Relaxed surfaces of Ti6Al2O (Fm-3m)

Miller indices refer to the conventional cell with roughly a = 8.2 Å. A slab's termination, or an adsorbate's site, needn't be the most stable one. Unless it was free, the lattice is the bulk crystal's, which may come from another functional.

A (100) slab (6 Al, 3 O and 18 Ti atoms), relaxed in r2SCAN with the first 9 atoms held:
27
Lattice="5.7573 0 0 0 5.7573 0 0 0 24.9544" pbc="T T F"
Ti 2.879 2.879 11.421
Al 2.879 0 11.498
Al 0 2.879 11.498
Ti 0 0 11.575
Ti 1.385 1.385 13.533
Ti 4.372 1.385 13.533
O 2.879 2.879 13.533
Ti 1.385 4.372 13.533
Ti 4.372 4.372 13.533
Ti 0 0 7.452
Al 2.879 0 7.491
Al 0 2.879 7.491
Ti 2.879 2.879 7.474
Ti 1.493 1.493 9.425
Ti 4.264 1.493 9.425
Ti 1.493 4.264 9.425
Ti 4.264 4.264 9.425
O 0 0 9.491
Ti 0 0 15.586
Al 2.879 0 15.614
Al 0 2.879 15.614
Ti 2.879 2.879 15.617
Ti 1.446 1.446 17.494
Ti 4.311 1.446 17.494
Ti 1.446 4.311 17.494
Ti 4.311 4.311 17.494
O 0 0 17.878

A (111) slab (12 Al, 6 O and 36 Ti atoms), relaxed in r2SCAN:
54
Lattice="5.7573 0 0 0 9.9719 0 0 0 28.8025" pbc="T T F"
O 0 9.958 7.629
Ti 1.463 0.853 8.523
Ti 4.294 0.853 8.523
Al 0 3.356 8.545
Ti 0 8.251 8.53
Ti 2.879 3.341 8.643
Ti 1.437 5.807 8.633
Ti 4.32 5.807 8.633
Al 2.879 8.276 8.587
Ti 2.879 0.062 10.826
Ti 1.489 2.462 10.827
Ti 4.268 2.462 10.827
Ti 0 5.042 10.839
Ti 1.386 7.449 10.839
Ti 4.371 7.449 10.839
Al 2.879 4.988 10.871
Al 0 9.968 10.856
O 0 3.32 12.048
O 2.879 8.312 12.043
Al 2.879 1.66 13.227
Al 0 6.649 13.23
Ti 0 1.597 13.268
Ti 1.491 4.183 13.272
Ti 4.266 4.183 13.272
Ti 2.879 6.592 13.272
Ti 1.388 9.174 13.265
Ti 4.369 9.174 13.265
Ti 1.388 0.798 15.538
Ti 4.369 0.798 15.538
Ti 2.879 3.38 15.531
Ti 1.491 5.789 15.531
Ti 4.266 5.789 15.531
Ti 0 8.375 15.534
Al 0 3.323 15.572
Al 2.879 8.312 15.575
O 2.879 1.66 16.76
O 0 6.652 16.754
Al 0 0.004 17.947
Al 2.879 4.984 17.932
Ti 1.386 2.523 17.964
Ti 4.371 2.523 17.964
Ti 0 4.93 17.964
Ti 1.489 7.51 17.976
Ti 4.268 7.51 17.976
Ti 2.879 9.91 17.977
Al 2.879 1.696 20.216
Ti 1.437 4.165 20.169
Ti 4.32 4.165 20.169
Ti 2.879 6.631 20.16
Ti 0 1.721 20.272
Al 0 6.616 20.258
Ti 1.463 9.119 20.279
Ti 4.294 9.119 20.279
O 0 0.014 21.173

A (110) slab (8 Al, 4 O and 24 Ti atoms), relaxed in r2SCAN:
36
Lattice="5.7573 0 0 0 8.1421 0 0 0 26.106" pbc="T T F"
Ti 1.447 0 7.521
Ti 4.31 0 7.521
Al 0 2.007 8.747
Ti 2.879 2.098 8.731
Ti 2.879 6.044 8.731
Al 0 6.135 8.747
O 2.879 4.071 8.797
Ti 1.503 0 10.144
Ti 4.255 0 10.144
Ti 1.377 4.071 10.214
Ti 4.381 4.071 10.214
O 0 0 11.608
Ti 0 2.111 11.644
Al 2.879 2.052 11.598
Ti 0 6.031 11.644
Al 2.879 6.09 11.598
Ti 1.388 4.071 13.013
Ti 4.369 4.071 13.013
Ti 1.49 0 13.093
Ti 4.267 0 13.093
Al 0 2.019 14.508
Ti 2.879 1.96 14.462
O 2.879 4.071 14.498
Al 0 6.123 14.508
Ti 2.879 6.182 14.462
Ti 1.502 0 15.892
Ti 4.255 0 15.892
Ti 1.376 4.071 15.962
Ti 4.381 4.071 15.962
O 0 0 17.309
Ti 0 1.973 17.375
Al 2.879 2.064 17.359
Al 2.879 6.078 17.359
Ti 0 6.169 17.375
Ti 1.431 4.071 18.585
Ti 4.326 4.071 18.585

A (311) slab (10 Al, 5 O and 30 Ti atoms), relaxed in r2SCAN:
45
Lattice="5.7573 0 0 -2.8787 9.5474 0 0 0 25.7935" pbc="T T F"
Al 0 8.583 7.482
Ti 2.879 8.721 7.493
Ti 1.481 3.816 7.609
Ti 4.276 3.816 7.609
O 0 5.204 7.851
Ti 2.879 1.62 8.524
Al 0 1.726 8.607
Ti -1.478 6.465 8.635
Ti 1.478 6.465 8.635
Ti -1.504 9.047 9.801
Ti 1.504 9.047 9.801
Ti 0 4.318 9.9
Al 2.879 4.321 9.857
O 2.879 0.868 10.414
Al 0 6.928 11.024
Ti 2.879 6.967 10.989
Ti 1.39 2.212 11.085
Ti 4.367 2.212 11.085
Al 0 0.007 12.284
Ti -1.391 4.725 12.278
Ti 1.391 4.725 12.278
Ti 0 9.517 12.325
O 2.879 6.076 12.897
Ti 0 2.634 13.469
Al 2.879 2.596 13.509
Ti -1.391 7.426 13.515
Ti 1.391 7.426 13.515
Ti 1.488 0.392 14.708
Ti 4.269 0.392 14.708
Al 0 5.223 14.769
Ti 2.879 5.184 14.805
O 0 1.736 15.38
Ti 0 7.834 15.894
Al 2.879 7.83 15.936
Ti 1.504 3.104 15.992
Ti 4.253 3.104 15.992
Al 2.879 0.878 17.186
Ti -1.478 5.686 17.158
Ti 1.478 5.686 17.158
Ti 0 0.984 17.269
O 0 6.948 17.942
Ti -1.481 8.335 18.185
Ti 1.481 8.335 18.185
Ti 2.879 3.43 18.301
Al 0 3.568 18.311
